Relaxed crystal structures

Tl3AsTe3 (R3m), relaxed in r2SCAN+rVV10:
{"group": "R3m", "cell": {"a": 10.607, "c": 7.227}, "sites": [["Tl", "9b", 0.1325, 0.8675, 0.29], ["As", "3a", 0, 0, -0.0812], ["Te", "9b", 0.1273, 0.8727, 0.7559]]}

LiTlTe (Pnma), relaxed in r2SCAN+rVV10:
{"group": "Pnma", "cell": {"a": 8.753, "b": 4.806, "c": 7.718}, "sites": [["Tl", "4c", 0.0082, 0.25, 0.6599], ["Li", "4c", 0.1394, 0.25, 0.0717], ["Te", "4c", 0.8142, 0.25, 0.1208]]}
